Relaxed crystal structures

Bi4Te5S (Cm), relaxed in r2SCAN+D4:
{"group": "Cm", "cell": {"a": 21.047, "b": 4.341, "c": 7.501, "beta": 97.04}, "sites": [["Bi", "2a", 0, 0, 0], ["Bi", "2a", 0.1999, 0, 0.4097], ["Bi", "2a", 0.4972, 0, 0.5201], ["Bi", "2a", 0.6955, 0, 0.9103], ["Te", "2a", 0.0989, 0, 0.7068], ["Te", "2a", 0.2804, 0, 0.0998], ["Te", "2a", 0.5955, 0, 0.2093], ["Te", "2a", 0.7813, 0, 0.609], ["Te", "2a", 0.9167, 0, 0.3148], ["S", "2a", 0.4369, 0, 0.8205]]}

BiSbTe2S (R3m), relaxed in r2SCAN+D4:
{"group": "R3m", "cell": {"a": 4.21, "c": 30.515}, "sites": [["Bi", "3a", 0, 0, 0], ["Sb", "3a", 0, 0, 0.2218], ["Te", "3a", 0, 0, 0.3923], ["Te", "3a", 0, 0, 0.8322], ["S", "3a", 0, 0, 0.6095]]}

Bi2Sb2Te3Se3 (R3m), relaxed in r2SCAN+D4:
{"group": "R3m", "cell": {"a": 4.216, "c": 60.901}, "sites": [["Bi", "3a", 0, 0, 0], ["Bi", "3a", 0, 0, 0.496], ["Sb", "3a", 0, 0, 0.1023], ["Sb", "3a", 0, 0, 0.6061], ["Te", "3a", 0, 0, 0.1923], ["Te", "3a", 0, 0, 0.4076], ["Te", "3a", 0, 0, 0.9112], ["Se", "3a", 0, 0, 0.3024], ["Se", "3a", 0, 0, 0.6916], ["Se", "3a", 0, 0, 0.7987]]}

Bi3SbTe6 (R-3m), relaxed in r2SCAN+D4:
{"group": "R-3m", "cell": {"a": 8.749, "c": 31.556}, "sites": [["Bi", "18h", 0.1659, 0.8341, 0.7312], ["Sb", "6c", 0, 0, 0.3969], ["Te", "3a", 0, 0, 0], ["Te", "6c", 0, 0, 0.2136], ["Te", "9e", 0.5, 0, 0], ["Te", "18h", 0.1619, 0.8381, 0.549]]}

Bi4Te3Se3 (R3m), relaxed in r2SCAN+D4:
{"group": "R3m", "cell": {"a": 4.269, "c": 61.377}, "sites": [["Bi", "3a", 0, 0, 0], ["Bi", "3a", 0, 0, 0.1016], ["Bi", "3a", 0, 0, 0.4961], ["Bi", "3a", 0, 0, 0.6057], ["Te", "3a", 0, 0, 0.1916], ["Te", "3a", 0, 0, 0.6954], ["Te", "3a", 0, 0, 0.9101], ["Se", "3a", 0, 0, 0.3026], ["Se", "3a", 0, 0, 0.4107], ["Se", "3a", 0, 0, 0.7987]]}

Bi4Te3S3 (R3m), relaxed in r2SCAN+D4:
{"group": "R3m", "cell": {"a": 4.201, "c": 60.076}, "sites": [["Bi", "3a", 0, 0, 0], ["Bi", "3a", 0, 0, 0.1016], ["Bi", "3a", 0, 0, 0.4937], ["Bi", "3a", 0, 0, 0.6075], ["Te", "3a", 0, 0, 0.1904], ["Te", "3a", 0, 0, 0.4052], ["Te", "3a", 0, 0, 0.9109], ["S", "3a", 0, 0, 0.3039], ["S", "3a", 0, 0, 0.6888], ["S", "3a", 0, 0, 0.7981]]}
